Relaxed crystal structures

Sr2Al8C7 (R-3m), relaxed in r2SCAN:
{"group": "R-3m", "cell": {"a": 3.441, "c": 64.591}, "sites": [["Sr", "6c", 0, 0, 0.0514], ["Al", "6c", 0, 0, 0.3465], ["Al", "6c", 0, 0, 0.7562], ["Al", "6c", 0, 0, 0.4499], ["Al", "6c", 0, 0, 0.8181], ["C", "6c", 0, 0, 0.6871], ["C", "6c", 0, 0, 0.4157], ["C", "6c", 0, 0, 0.7885], ["C", "3b", 0, 0, 0.5]]}
